Relaxed structures from a DFT study of the reaction Ge-S + HF → Ge-F + H-S of one molecule with one Ge-S bond in amorphous GeS2

They can include metastable forms, forms that only their symmetry keeps from distorting, and reference structures, such as a clean host or a free molecule. Many lattices were held, and may come from another functional. Learned potentials proposed many of the starting structures, and made any amorphous part.

A cell of the film after the reaction (1 F, 34 Ge, 1 H and 68 S atoms), relaxed in r2SCAN+rVV10:
104
Lattice="13.929 0.1517 0.3745 0.147 13.489 0.2666 0.3714 0.2651 14.7419" pbc="T T T"
S 8.263 0.45 0.367
Ge 8.771 6.27 0.476
Ge 6.312 1.304 0.745
S 12.037 2.179 0.982
S 3.108 2.845 1.033
S 1.49 10.877 1.02
S 10.034 7.794 1.526
S 4.73 5.819 1.784
Ge 2.697 6.727 1.879
S 13.183 8.429 2.138
S 8.334 4.972 2.256
S 1.07 0.756 2.633
Ge 0.926 9.464 2.632
S 1.281 5.217 2.709
S 11.827 12.66 2.742
Ge 12.802 1.091 2.776
S 5.979 1.874 2.885
S 11.88 5.047 2.854
Ge 9.994 6.204 3.09
S 2.782 8.418 3.332
Ge 13.382 6.579 3.357
S 7.173 8.849 3.371
S 10.666 9.806 4.178
S 4.872 11.742 4.181
S 8.155 12.446 4.217
S 6.007 7.528 4.434
Ge 6.2 13.536 4.379
S 3.096 3.057 4.506
S 0.368 10.642 4.47
Ge 12.182 11.392 4.524
Ge 6.831 10.701 4.569
Ge 1.392 1.639 4.662
S 12.004 1.823 4.755
S 9.601 6.719 5.223
S 13.493 3.014 5.498
S 13.287 7.228 5.493
Ge 11.276 8.153 5.525
S 5.833 1.042 6.113
S 2.191 13.329 6.068
S 5.435 4.741 6.185
S 11.508 12.452 6.414
Ge 3.397 3.881 6.547
Ge 6.228 8.11 6.616
S 7.233 10.075 6.687
Ge 3.825 0.536 6.948
S 1.927 5.542 6.898
S 4.111 8.619 7.211
S 11.169 8.65 7.695
S 9.608 3.873 7.83
Ge 11.46 10.821 7.896
S 7.456 6.878 8.043
S 3.201 2.338 8.144
Ge 3.105 6.931 8.213
S 4.516 12.136 8.245
Ge 6.083 5.141 8.276
S 13.85 11.034 8.402
S 8.419 0.396 9.031
H 13.989 9.97 9.239
S 12.034 0.625 9.319
Ge 8.537 2.591 9.32
S 12.737 4.45 9.313
S 6.445 3.326 9.518
S 1.525 7.949 9.489
S 4.389 5.748 9.578
Ge 10.575 4.586 9.723
S 10.289 10.977 9.723
Ge 3.219 11.814 10.022
Ge 13.683 12.63 10.091
S 1.642 13.431 10.234
S 1.736 4.539 10.45
S 9.865 6.598 10.354
Ge 10.329 13.114 10.477
Ge 2.663 9.48 10.681
S 9.77 3.024 11.115
S 4.66 8.661 11.057
F 13.169 11.517 11.331
Ge 13.524 4.6 11.403
S 7.577 10.109 11.663
S 4.563 12.344 11.749
S 3.775 2.22 12.139
S 12.891 2.639 12.309
S 13.085 6.613 12.261
Ge 5.445 10.357 12.262
Ge 2.715 4.161 12.399
Ge 10.865 6.773 12.352
S 1.5 10.053 12.513
S 10.452 13.09 12.626
S 10.692 8.905 12.95
S 4.323 5.587 12.957
Ge 8.565 9.373 13.548
Ge 8.182 12.857 13.485
S 10.229 5.211 13.81
S 1.117 4.392 13.954
S 1.4 0.598 14.096
Ge 3.459 1.514 14.218
Ge 14.049 2.572 14.22
S 7.451 7.521 14.181
Ge 2.781 9.69 14.313
S 6.802 3.56 14.432
S 4.992 10.056 14.424
S 2.25 7.573 14.644
Ge 4.882 4.567 14.877
S 8.636 11.008 14.969
S 5.217 13.597 15.058

A cell of the film with the gas or its products, at a minimum along the reaction's path (1 F, 34 Ge, 1 H and 68 S atoms), relaxed in r2SCAN+rVV10:
104
Lattice="14.2272 -0.506 -0.2694 -0.4962 14.2241 -0.0402 -0.2698 -0.0432 13.937" pbc="T T T"
Ge 9.868 1.577 0.103
Ge 12.774 3.229 0.198
Ge 2.525 8.952 0.242
Ge 6.815 1.483 0.311
S 8.589 10.136 0.672
S 13.558 1.212 0.777
S 4.701 1.556 0.908
S 8.667 6.405 1.035
S -0.118 5.42 1.156
S 11.815 8.627 1.217
S 10.89 3.303 1.358
Ge 10.999 6.127 1.469
S 5.765 8.156 1.541
S 5.557 11.904 1.638
S 8.295 1.123 1.834
Ge 7.998 8.294 1.864
S 5.214 5.013 1.955
S -0.282 12.157 2.135
S 2.72 9.499 2.426
Ge 4.918 9.934 2.506
Ge 4.457 3.032 2.574
S 2.26 2.67 2.744
Ge 12.575 10.183 2.742
S 1.995 6.307 3.671
S 10.732 10.973 3.697
S 11.361 6.228 3.783
Ge 1.174 11.369 3.793
Ge 5.997 12.311 3.769
S 12.119 0.191 3.976
S 13.578 3.448 4.001
Ge 6.084 5.009 4.03
S 8.373 8.552 4.035
S 8.147 12.764 3.969
Ge 1.564 4.187 4.213
S 8.263 4.786 4.185
S -0.281 9.6 4.332
S 5.481 2.918 4.535
S 4.693 13.944 4.493
Ge 9.41 6.655 4.641
S 5.406 10.335 4.633
Ge 11.474 12.519 5.109
Ge 13.243 1.645 5.264
S 5.335 6.653 5.342
Ge 3.153 6.254 5.576
S 13.422 11.889 6.016
S 8.356 1.351 6.097
Ge 8.185 13.356 6.104
S 2.531 4.204 6.231
S 0.918 1.241 6.319
F 9.669 4.2 6.559
Ge 4.837 13.461 6.658
S 11.748 2.176 6.809
S 9.531 7.399 6.794
S 13.067 5.829 6.872
S 2.442 7.893 6.928
S 2.969 12.298 6.903
S 10.136 12.678 6.923
S 6.634 12.269 7.274
H 9.753 4.306 7.506
S -0.494 14.064 7.455
S 6.861 4.099 7.579
Ge 7.16 1.911 7.873
Ge 12.573 3.915 7.934
Ge 11.282 6.645 7.941
S 5.11 1.012 7.994
S 5.701 8.396 8.257
Ge 3.724 7.526 8.709
S 3.737 5.342 9.124
S 0.807 11.039 9.097
Ge 2.69 12.231 9.098
S 10.886 4.762 9.184
S 0.05 3.465 9.29
S 12.029 8.304 9.281
S 8.586 9.322 9.38
Ge 5.837 4.687 9.472
S 8.43 1.48 9.689
S 2.626 -0.042 10.047
Ge 6.888 8.079 10.108
S 4.612 11.581 10.057
S 2.628 8.426 10.425
S 7.304 5.931 10.618
S 5.139 2.954 10.706
Ge 10.345 8.833 10.657
S 0.293 11.192 11.075
S 13.456 -0.071 11.152
Ge 6.974 1.864 11.305
Ge 4.118 9.806 11.286
Ge -0.208 4.106 11.382
S -0.018 6.306 11.372
Ge 0.578 13.393 11.397
S 11.998 3.13 11.964
S 6.013 8.901 11.979
S 10.909 10.57 11.979
S 9.761 7.432 12.296
S 6.412 0.056 12.462
S 1.425 3.151 12.551
S 7.716 3.087 13.077
Ge 0.29 1.304 13.192
S 3.293 10.608 13.195
Ge 0.517 6.654 13.479
S 1.222 13.858 13.49
Ge 10.09 9.256 13.593
S 2.741 6.77 13.817
S 0.088 8.828 13.769

A cell of the film with the gas or its products, at a minimum along the reaction's path (1 F, 34 Ge, 1 H and 68 S atoms), relaxed in r2SCAN+rVV10:
104
Lattice="14.2272 -0.506 -0.2694 -0.4962 14.2241 -0.0402 -0.2698 -0.0432 13.937" pbc="T T T"
Ge 9.874 1.567 0.144
Ge 12.771 3.208 0.235
Ge 6.818 1.518 0.285
Ge 2.531 8.916 0.267
S 8.59 10.14 0.653
S 13.56 1.189 0.798
S 4.694 1.601 0.837
S 8.67 6.405 1.024
S -0.126 5.404 1.191
S 11.805 8.626 1.221
S 10.894 3.282 1.409
Ge 11.001 6.123 1.464
S 5.775 8.16 1.531
S 5.541 11.906 1.651
S 8.256 1.134 1.842
Ge 8.01 8.299 1.847
S 5.215 5.027 1.938
S -0.26 12.137 2.138
S 2.731 9.469 2.449
Ge 4.453 3.039 2.535
Ge 4.924 9.926 2.514
S 2.264 2.653 2.734
Ge 12.586 10.172 2.747
S 2 6.281 3.664
S 10.748 10.98 3.697
S 11.365 6.239 3.78
Ge 1.187 11.347 3.803
Ge 6.002 12.299 3.78
S 12.13 0.196 4.012
S 13.584 3.44 4.034
Ge 6.095 4.997 4.005
S 8.383 8.564 4.017
S 8.157 12.745 3.96
Ge 1.568 4.162 4.214
S 8.275 4.791 4.192
S -0.281 9.592 4.351
S 5.505 2.896 4.482
S 4.703 13.926 4.528
Ge 9.418 6.676 4.642
S 5.421 10.32 4.64
Ge 11.498 12.511 5.121
Ge 13.213 1.662 5.328
S 5.348 6.63 5.334
Ge 3.165 6.233 5.562
S 13.445 11.89 6.036
S 8.357 1.307 6.082
Ge 8.211 13.313 6.101
S 2.564 4.179 6.22
S 0.886 1.271 6.406
F 9.726 4.295 6.653
Ge 4.861 13.421 6.685
S 11.678 2.21 6.821
S 9.497 7.407 6.799
S 13 5.817 6.867
S 2.447 7.879 6.905
S 2.995 12.26 6.937
S 10.153 12.647 6.933
H 8.864 4.423 7.045
S 6.665 12.23 7.282
S 6.825 4.033 7.483
S -0.519 14.056 7.5
Ge 7.194 1.856 7.875
S 5.153 0.959 8.049
Ge 12.495 3.936 7.986
Ge 11.239 6.627 7.973
S 5.716 8.457 8.217
Ge 3.754 7.554 8.672
S 3.821 5.366 9.077
S 0.818 11.032 9.125
Ge 2.71 12.208 9.133
S 12.011 8.359 9.231
S -0.002 3.467 9.302
S 10.943 4.835 9.325
Ge 5.918 4.729 9.429
S 8.591 9.424 9.396
S 8.502 1.544 9.68
S 2.648 -0.058 10.068
Ge 6.919 8.122 10.055
S 4.629 11.559 10.105
S 2.636 8.406 10.397
S 7.457 5.968 10.453
Ge 10.369 8.882 10.641
S 5.215 3.008 10.672
S 0.303 11.187 11.102
S 13.466 -0.079 11.162
Ge 7.037 1.907 11.296
Ge 4.125 9.761 11.298
Ge -0.245 4.103 11.394
S -0.062 6.306 11.41
Ge 0.59 13.389 11.416
S 11.976 3.109 12.006
S 6.001 8.794 11.964
S 10.935 10.601 11.989
S 9.789 7.46 12.268
S 6.442 0.097 12.428
S 1.402 3.161 12.562
S 7.762 3.113 13.079
Ge 0.289 1.303 13.206
S 3.308 10.561 13.21
Ge 0.51 6.629 13.506
S 1.232 13.865 13.506
Ge 10.103 9.272 13.582
S 2.739 6.738 13.82
S 0.092 8.806 13.815

A cell of the film with the gas or its products, at a minimum along the reaction's path (1 F, 34 Ge, 1 H and 68 S atoms), relaxed in r2SCAN+rVV10:
104
Lattice="14.2272 -0.506 -0.2694 -0.4962 14.2241 -0.0402 -0.2698 -0.0432 13.937" pbc="T T T"
Ge 10.041 1.498 0.198
Ge 2.516 8.896 0.161
Ge 12.933 3.168 0.321
Ge 6.966 1.48 0.378
S 8.49 10.246 0.565
S 13.804 1.194 0.93
S 4.868 1.664 0.985
S 8.615 6.445 0.95
S 11.767 8.733 0.962
S -0.054 5.451 1.179
Ge 10.992 6.197 1.176
S 11.017 3.265 1.421
S 5.682 8.215 1.409
S 5.413 11.96 1.582
Ge 7.912 8.364 1.689
S 8.433 1.193 1.923
S -0.318 12.188 1.934
S 5.553 5.064 2.092
S 2.639 9.477 2.34
Ge 4.822 9.964 2.418
Ge 12.523 10.23 2.546
S 2.485 2.706 2.745
Ge 4.687 3.115 2.678
S 11.455 6.376 3.454
S 10.665 11.035 3.462
Ge 1.125 11.412 3.607
S 2.12 6.274 3.683
Ge 5.873 12.329 3.715
S 12.08 0.179 3.853
S 13.665 3.457 3.948
S 8.229 8.625 3.86
S 8.035 12.717 3.909
Ge 1.661 4.156 4.206
Ge 6.338 5.049 4.205
S -0.35 9.664 4.161
Ge 9.6 6.962 4.432
S 4.603 13.978 4.46
S 5.72 2.948 4.639
S 8.527 4.986 4.643
S 5.287 10.341 4.555
Ge 11.409 12.494 4.968
Ge 13.182 1.646 5.16
S 5.412 6.639 5.47
Ge 3.234 6.181 5.607
S 13.355 11.859 5.885
S 8.288 1.262 6.123
Ge 8.104 13.266 6.051
S 2.62 4.116 6.219
S 10.263 8.256 6.181
S 0.807 1.232 6.304
S 11.569 2.135 6.591
Ge 4.729 13.45 6.615
S 2.86 12.283 6.839
S 10.071 12.556 6.798
S 2.404 7.751 6.972
S 12.647 5.603 7.071
S 6.516 12.226 7.221
S -0.625 14.012 7.372
S 7.082 3.976 7.79
Ge 11.113 7.039 7.782
S 4.99 1.02 7.923
Ge 7.104 1.75 7.928
Ge 12.252 3.631 8.089
S 5.629 8.373 8.254
F 9.727 6.263 8.529
H 9.713 4.032 8.569
Ge 3.708 7.414 8.736
Ge 2.583 12.22 9.035
S 3.786 5.214 9.101
S 0.722 11 9.106
S 8.534 9.275 9.158
S -0.128 3.26 9.266
S 12.027 8.368 9.332
S 10.588 3.641 9.521
Ge 5.88 4.608 9.578
S 8.253 0.985 9.693
S 2.504 -0.043 9.956
S 4.509 11.608 10.003
Ge 6.875 8.085 10.061
S 2.637 8.35 10.446
Ge 10.244 8.961 10.529
S 5.179 2.863 10.802
S 7.181 5.964 10.768
S 0.33 11.151 11.114
Ge 4.104 9.805 11.227
Ge 6.976 1.669 11.349
S 0.023 6.143 11.305
S 13.47 -0.161 11.356
Ge -0.188 3.943 11.37
Ge 0.614 13.353 11.442
S 10.721 10.748 11.814
S 6.078 9.066 11.893
S 12.098 2.984 12.118
S 9.63 7.582 12.171
S 1.515 3.08 12.5
S 6.427 -0.05 12.633
S 7.896 2.948 13.004
S 3.277 10.573 13.149
Ge 0.437 1.253 13.285
Ge 0.576 6.55 13.404
Ge 9.977 9.412 13.438
S 1.431 13.841 13.476
S 0.097 8.722 13.62
S 2.789 6.713 13.789

A cell of the film after the reaction (1 F, 34 Ge, 1 H and 68 S atoms), relaxed in r2SCAN+rVV10:
104
Lattice="14.2272 -0.506 -0.2694 -0.4962 14.2241 -0.0402 -0.2698 -0.0432 13.937" pbc="T T T"
Ge 10.009 1.549 0.137
Ge 2.493 8.947 0.104
Ge 12.864 3.262 0.176
Ge 6.932 1.44 0.325
S 8.571 10.155 0.67
S 13.665 1.247 0.756
S 4.821 1.548 0.914
S -0.006 5.456 1.044
S 8.773 6.428 1.07
S 11.889 8.724 1.192
S 10.975 3.339 1.333
S 5.749 8.134 1.469
S 5.502 11.888 1.548
Ge 11.107 6.234 1.556
Ge 7.979 8.303 1.828
S 8.412 1.174 1.862
S 5.473 4.981 1.961
S -0.303 12.254 2.08
S 2.66 9.491 2.292
Ge 4.864 9.913 2.4
S 2.397 2.699 2.638
Ge 4.601 3.038 2.558
Ge 12.596 10.27 2.738
S 2.174 6.307 3.583
S 10.717 10.985 3.68
Ge 1.237 11.457 3.652
Ge 5.91 12.29 3.687
S 12.103 0.192 3.787
S 13.677 3.521 3.787
S 11.436 6.431 3.884
S 8.064 12.716 3.908
S 8.291 8.567 4.006
Ge 1.668 4.2 4.098
Ge 6.252 4.956 4.077
S -0.221 9.739 4.326
S 8.438 4.769 4.369
S 4.609 13.942 4.371
S 5.572 2.89 4.545
S 5.297 10.318 4.54
Ge 9.436 6.759 4.654
Ge 13.197 1.729 5.019
Ge 11.422 12.594 5.038
S 5.452 6.595 5.366
Ge 3.264 6.205 5.525
S 13.349 12.012 6.012
Ge 8.092 13.36 6.025
S 8.251 1.348 6.055
S 2.579 4.165 6.14
S 0.795 1.368 6.265
S 11.542 2.353 6.338
Ge 4.722 13.49 6.543
S 9.301 7.467 6.806
S 2.872 12.302 6.799
S 10.063 12.748 6.841
S 2.499 7.815 6.88
S 14.054 -0.501 7.179
S 6.513 12.297 7.187
S 12.741 5.809 7.335
S 7.018 4.052 7.736
S 4.945 1.083 7.809
Ge 7.052 1.835 7.852
Ge 12.222 3.717 7.951
Ge 11.053 7.04 8.074
S 5.733 8.324 8.262
Ge 3.751 7.454 8.683
S 0.752 11.051 9.024
Ge 2.631 12.244 8.999
H 10.556 2.2 9.105
S -0.181 3.301 9.141
S 3.768 5.267 9.105
S 10.415 3.537 9.203
S 11.971 8.771 9.163
S 8.535 9.357 9.421
F 10.301 6.242 9.459
S 8.155 0.983 9.621
Ge 5.862 4.638 9.562
S 2.573 -0.025 9.945
S 4.561 11.594 9.943
Ge 6.874 8.059 10.15
S 2.614 8.42 10.336
S 5.125 2.871 10.741
Ge 10.343 9.027 10.68
S 7.221 5.928 10.778
S 0.282 11.197 11.015
S 13.417 -0.122 11.163
Ge -0.285 4.025 11.234
S 0.034 6.217 11.167
Ge 4.079 9.831 11.197
Ge 6.915 1.678 11.303
Ge 0.572 13.394 11.337
S 11.972 3.188 11.98
S 5.965 8.976 11.959
S 10.826 10.757 12.037
S 9.903 7.537 12.282
S 1.407 3.12 12.361
S 6.416 -0.073 12.561
S 7.816 2.956 12.969
Ge 0.32 1.302 13.135
S 3.242 10.635 13.098
Ge 0.574 6.602 13.276
S 1.285 13.879 13.405
S 0.083 8.768 13.528
Ge 10.111 9.342 13.612
S 2.786 6.78 13.686

A cell of the film after the gas was taken out (34 Ge and 68 S atoms), relaxed in r2SCAN+rVV10:
102
Lattice="14.2272 -0.506 -0.2694 -0.4962 14.2241 -0.0402 -0.2698 -0.0432 13.937" pbc="T T T"
Ge 9.948 1.555 0.165
Ge 12.795 3.239 0.21
Ge 2.502 8.917 0.183
Ge 6.894 1.477 0.318
S 8.573 10.13 0.735
S 13.593 1.226 0.793
S 4.779 1.558 0.902
S -0.074 5.428 1.1
S 8.689 6.385 1.144
S 11.849 8.652 1.251
S 10.933 3.312 1.405
Ge 11.037 6.159 1.546
S 5.746 8.135 1.55
S 5.476 11.89 1.635
S 8.345 1.127 1.871
Ge 7.976 8.284 1.913
S 5.426 4.959 2.001
S -0.293 12.194 2.081
S 2.66 9.465 2.371
Ge 4.858 9.908 2.488
Ge 4.556 3.013 2.588
S 2.351 2.666 2.706
Ge 12.585 10.238 2.751
S 2.12 6.266 3.625
S 10.72 11.018 3.668
Ge 1.218 11.431 3.699
Ge 5.918 12.279 3.769
S 12.016 0.248 3.939
S 13.628 3.501 3.902
S 11.413 6.316 3.859
S 8.078 12.691 3.956
Ge 6.221 4.925 4.11
S 8.325 8.538 4.091
Ge 1.623 4.162 4.179
S 8.407 4.73 4.401
S -0.253 9.722 4.373
S 4.64 13.93 4.49
S 5.539 2.858 4.574
S 5.312 10.304 4.623
Ge 9.45 6.698 4.704
Ge 11.433 12.573 5.086
Ge 13.095 1.766 5.198
S 5.426 6.579 5.385
Ge 3.236 6.2 5.552
S 13.386 12.008 6.018
S 8.299 1.287 6.059
Ge 8.139 13.298 6.086
S 2.561 4.167 6.209
S 0.717 1.411 6.401
S 11.49 2.468 6.566
Ge 4.802 13.473 6.661
S 9.504 7.437 6.847
S 2.506 7.848 6.882
S 2.918 12.334 6.896
S 10.094 12.658 6.903
S 13.058 5.902 7.001
S 13.545 13.677 7.217
S 6.578 12.242 7.268
S 7.043 4.065 7.607
Ge 7.199 1.864 7.889
Ge 12.422 3.961 7.926
S 5.12 1.023 8.01
Ge 11.221 6.656 8.028
S 5.741 8.422 8.244
Ge 3.781 7.502 8.669
S 10.726 4.755 9.137
S 3.85 5.314 9.07
S 0.766 11.042 9.084
Ge 2.65 12.232 9.089
S -0.198 3.312 9.238
S 12.003 8.301 9.373
S 8.595 9.39 9.436
Ge 5.955 4.684 9.457
S 8.479 1.369 9.679
S 2.579 -0.043 10.036
S 4.576 11.584 10.042
Ge 6.907 8.108 10.107
S 2.637 8.399 10.36
S 7.376 5.97 10.609
S 5.246 2.962 10.709
Ge 10.333 8.873 10.73
S 0.273 11.176 11.069
S 13.408 -0.131 11.197
Ge 7.06 1.83 11.307
Ge -0.291 4.038 11.32
S 0.022 6.224 11.26
Ge 4.099 9.79 11.253
Ge 0.557 13.374 11.405
S 11.942 3.153 11.997
S 5.989 8.898 11.971
S 10.897 10.606 12.056
S 9.751 7.461 12.361
S 6.485 0.037 12.481
S 1.381 3.112 12.456
S 7.819 3.055 13.072
Ge 0.283 1.284 13.191
S 3.268 10.585 13.162
Ge 0.547 6.597 13.369
S 1.242 13.861 13.482
S 0.083 8.767 13.637
Ge 10.09 9.276 13.66
S 2.765 6.744 13.76

A cell of the film with the gas or its products, at a minimum along the reaction's path (1 F, 34 Ge, 1 H and 68 S atoms), relaxed in r2SCAN+rVV10:
104
Lattice="13.929 0.1517 0.3745 0.147 13.489 0.2666 0.3714 0.2651 14.7419" pbc="T T T"
S 8.305 0.501 0.297
Ge 8.762 6.298 0.482
Ge 6.331 1.307 0.667
S 12.026 2.163 0.937
S 1.333 10.848 0.894
S 3.11 2.817 0.97
S 10.055 7.807 1.515
S 4.688 5.825 1.703
Ge 2.652 6.729 1.786
S 13.135 8.4 2.136
S 8.322 5.017 2.275
S 1.017 0.709 2.598
Ge 0.886 9.461 2.572
Ge 12.752 1.067 2.74
S 1.279 5.216 2.683
S 5.976 1.85 2.809
S 11.77 12.639 2.759
S 11.851 5.037 2.886
Ge 9.992 6.241 3.103
S 2.778 8.445 3.204
S 7.098 8.791 3.251
Ge 13.372 6.56 3.357
S 4.803 11.723 4.06
S 8.096 12.373 4.093
S 10.674 9.818 4.238
S 5.989 7.442 4.342
Ge 6.162 13.488 4.27
S 3.047 2.956 4.428
S 0.389 10.637 4.426
Ge 6.749 10.64 4.449
Ge 1.32 1.585 4.627
Ge 12.198 11.402 4.551
S 11.944 1.822 4.707
S 9.621 6.763 5.248
S 13.445 2.994 5.456
S 13.322 7.223 5.492
Ge 11.323 8.169 5.556
S 5.802 0.985 6.013
S 5.382 4.656 6.041
S 2.091 13.298 6.098
Ge 3.353 3.819 6.45
Ge 6.237 8.029 6.524
S 7.189 10.026 6.55
S 11.605 12.443 6.47
S 1.904 5.481 6.819
Ge 3.802 0.498 6.874
S 4.133 8.53 7.147
S 11.357 8.676 7.75
S 9.657 3.858 7.761
S 7.443 6.718 7.911
Ge 11.783 10.858 8.005
S 3.199 2.299 8.078
Ge 6.061 5.007 8.126
Ge 3.115 6.845 8.141
S 4.515 12.097 8.159
H 9.351 8.947 8.504
S 13.999 10.944 8.713
F 8.527 9.121 8.944
S 8.58 0.334 8.952
Ge 8.583 2.54 9.217
S 12.17 0.841 9.281
S 6.449 3.15 9.312
S 12.733 4.485 9.284
S 1.515 7.901 9.324
S 4.403 5.624 9.475
Ge 13.919 12.905 9.578
Ge 10.566 4.589 9.677
S 10.645 11.035 9.874
Ge 3.241 11.752 9.942
S 9.823 6.58 10.327
S 1.707 13.422 10.293
S 1.716 4.534 10.405
Ge 10.501 13.178 10.448
Ge 2.618 9.417 10.55
S 9.752 3.015 11.048
S 4.611 8.604 10.988
Ge 13.509 4.611 11.379
S 7.524 10.084 11.655
S 4.552 12.286 11.681
S 3.779 2.223 12.072
S 13.054 6.615 12.245
Ge 5.389 10.285 12.223
S 12.877 2.648 12.281
Ge 2.704 4.156 12.345
Ge 10.832 6.762 12.323
S 1.406 9.995 12.359
S 10.608 13.208 12.599
S 4.305 5.586 12.901
S 10.659 8.892 12.925
Ge 8.287 12.906 13.398
Ge 8.54 9.394 13.531
S 10.171 5.22 13.792
S 1.116 4.383 13.913
S 1.409 0.591 14.035
Ge 3.477 1.499 14.146
Ge 14.047 2.563 14.184
S 7.425 7.572 14.235
Ge 2.645 9.658 14.205
S 6.803 3.577 14.378
S 4.858 10.009 14.369
S 2.144 7.535 14.559
Ge 4.867 4.557 14.814
S 8.688 11.066 14.907
S 5.259 13.589 14.947

A cell of the film with the gas or its products, at a minimum along the reaction's path (1 F, 34 Ge, 1 H and 68 S atoms), relaxed in r2SCAN+rVV10:
104
Lattice="13.929 0.1517 0.3745 0.147 13.489 0.2666 0.3714 0.2651 14.7419" pbc="T T T"
S 8.271 0.444 0.299
Ge 6.318 1.293 0.693
S 11.974 1.845 0.938
S 3.063 2.784 1.001
S 1.315 10.784 1.038
S 9.886 7.758 1.331
S 4.632 5.782 1.711
Ge 2.569 6.632 1.784
S 8.205 4.86 1.865
S 13.01 8.371 2.247
S 11.764 4.931 2.494
S 1.022 0.643 2.662
S 1.16 5.144 2.686
Ge 0.856 9.325 2.653
Ge 12.746 0.879 2.817
S 6.002 1.937 2.818
Ge 9.856 6.051 2.764
S 11.836 12.383 2.992
S 2.754 8.304 3.224
Ge 13.191 6.415 3.284
S 7.218 8.992 3.361
Ge 6.043 0.143 4.103
S 4.88 11.835 4.151
S 5.926 7.726 4.329
S 8.166 12.573 4.297
S 2.99 3.037 4.458
S 0.471 10.367 4.582
Ge 6.844 10.815 4.589
Ge 1.303 1.601 4.664
S 11.909 1.759 4.719
S 10.575 9.765 4.66
S 9.287 6.443 4.845
Ge 12.297 11.206 4.843
S 13.391 2.987 5.412
S 12.917 6.744 5.489
Ge 10.94 7.746 5.538
S 5.301 4.844 6.044
S 5.771 1.153 6.09
S 2.112 13.35 6.166
Ge 3.282 3.975 6.456
Ge 6.158 8.185 6.542
S 7.169 10.143 6.701
S 12.193 12.469 6.715
Ge 3.769 0.649 6.944
S 1.833 5.639 6.854
S 4.047 8.684 7.141
F 10.332 7.701 7.189
S 9.63 3.898 7.684
S 12.81 8.991 7.654
S 7.407 6.884 7.887
S 3.124 2.472 8.089
Ge 5.997 5.191 8.129
Ge 3.055 7.004 8.17
Ge 12.018 10.93 8.311
S 4.516 12.366 8.4
H 12.147 8.316 8.621
S 8.348 0.456 8.868
S 11.873 0.846 9.222
Ge 8.498 2.657 9.166
S 6.382 3.321 9.286
S 12.75 4.391 9.276
S 10.08 10.974 9.334
S 1.48 8.026 9.418
S 4.356 5.796 9.497
Ge 10.573 4.631 9.576
S 13.582 11.094 10.001
S 1.533 0.32 10.149
S 10.016 6.723 10.093
Ge 3.113 11.991 10.093
Ge 13.701 13.206 10.176
Ge 10.211 13.051 10.276
S 1.696 4.529 10.445
Ge 2.532 9.591 10.615
S 9.645 3.158 10.994
S 4.536 8.774 10.972
Ge 13.482 4.579 11.384
S 7.438 10.241 11.555
S 4.42 12.404 11.877
S 3.771 2.226 12.125
S 13.081 6.62 12.2
Ge 10.863 6.846 12.158
S 12.825 2.615 12.307
Ge 5.319 10.398 12.26
Ge 2.641 4.128 12.4
S 10.443 13.016 12.416
S 1.361 10.078 12.478
S 10.639 8.979 12.74
S 4.21 5.588 12.954
Ge 8.507 9.424 13.357
Ge 8.164 12.884 13.389
S 10.149 5.26 13.535
S 7.363 7.559 13.886
S 1.412 0.518 14.049
S 1.025 4.307 13.957
Ge 3.456 1.46 14.185
Ge 14 2.459 14.219
S 6.711 3.503 14.289
Ge 2.623 9.653 14.29
S 4.847 9.979 14.405
S 2.048 7.532 14.591
Ge 4.818 4.513 14.827
S 8.592 11.013 14.833
Ge 9.019 6.543 14.937
S 5.227 13.561 15.048

A cell of the film after the reaction (1 F, 34 Ge, 1 H and 68 S atoms), relaxed in r2SCAN+rVV10:
104
Lattice="13.929 0.1517 0.3745 0.147 13.489 0.2666 0.3714 0.2651 14.7419" pbc="T T T"
S 8.287 0.452 0.285
Ge 6.336 1.298 0.687
S 11.993 1.859 0.951
S 3.079 2.79 1.002
S 1.3 10.791 1.007
S 9.914 7.752 1.335
S 4.643 5.792 1.713
Ge 2.583 6.65 1.79
S 8.228 4.862 1.884
S 13.025 8.375 2.254
S 11.794 4.935 2.538
Ge 0.867 9.347 2.64
S 1.046 0.644 2.656
S 1.187 5.173 2.732
Ge 12.768 0.886 2.825
S 6.016 1.934 2.815
Ge 9.882 6.053 2.777
S 11.847 12.4 3
S 2.776 8.343 3.206
Ge 13.21 6.435 3.321
S 7.221 8.979 3.34
S 4.883 11.83 4.134
S 5.944 7.705 4.319
S 8.17 12.559 4.267
Ge 6.199 13.623 4.356
S 3.027 3.028 4.453
S 10.586 9.785 4.629
S 0.493 10.408 4.562
Ge 6.844 10.804 4.565
Ge 1.338 1.596 4.657
S 11.95 1.753 4.742
Ge 12.305 11.217 4.849
S 9.305 6.452 4.856
S 13.434 2.986 5.424
S 12.927 6.808 5.523
Ge 10.932 7.786 5.544
S 5.796 1.129 6.088
S 5.328 4.831 6.053
S 2.144 13.34 6.154
Ge 3.307 3.963 6.453
Ge 6.181 8.175 6.529
S 7.181 10.139 6.677
S 12.185 12.457 6.73
S 1.855 5.627 6.848
Ge 3.792 0.639 6.944
S 4.069 8.673 7.129
F 10.256 7.823 7.173
H 13.842 9.348 7.435
S 9.635 3.887 7.698
S 12.638 8.872 7.814
S 7.422 6.884 7.891
S 3.145 2.463 8.087
Ge 6.013 5.191 8.139
Ge 3.076 6.997 8.161
Ge 11.98 10.906 8.324
S 4.531 12.359 8.408
S 8.335 0.457 8.88
S 11.87 0.844 9.23
Ge 8.5 2.654 9.183
S 6.392 3.337 9.319
S 12.754 4.378 9.285
S 10.045 10.976 9.337
S 1.485 8.041 9.371
S 4.365 5.795 9.501
Ge 10.579 4.619 9.593
S 13.569 11.077 9.983
S 1.528 0.31 10.136
S 9.992 6.698 10.102
Ge 3.117 11.989 10.092
Ge 13.698 13.193 10.16
Ge 10.2 13.05 10.276
S 1.705 4.539 10.449
Ge 2.535 9.59 10.598
S 9.663 3.131 11.007
S 4.536 8.771 10.963
Ge 13.49 4.581 11.39
S 7.435 10.232 11.56
S 4.41 12.398 11.885
S 3.78 2.233 12.123
S 13.079 6.619 12.204
Ge 10.857 6.838 12.154
S 12.845 2.613 12.315
Ge 5.318 10.392 12.259
Ge 2.653 4.136 12.402
S 10.447 12.999 12.414
S 1.356 10.059 12.46
S 10.636 8.973 12.739
S 4.224 5.594 12.954
Ge 8.51 9.421 13.364
Ge 8.17 12.883 13.383
S 10.15 5.256 13.543
S 7.368 7.561 13.915
S 1.429 0.524 14.049
S 1.04 4.316 13.964
Ge 3.472 1.467 14.184
Ge 14.017 2.465 14.226
S 6.726 3.514 14.293
Ge 2.619 9.65 14.275
S 4.844 9.971 14.401
S 2.051 7.529 14.594
Ge 4.831 4.522 14.829
S 8.597 11.017 14.834
Ge 9.033 6.542 14.95
S 5.243 13.567 15.041
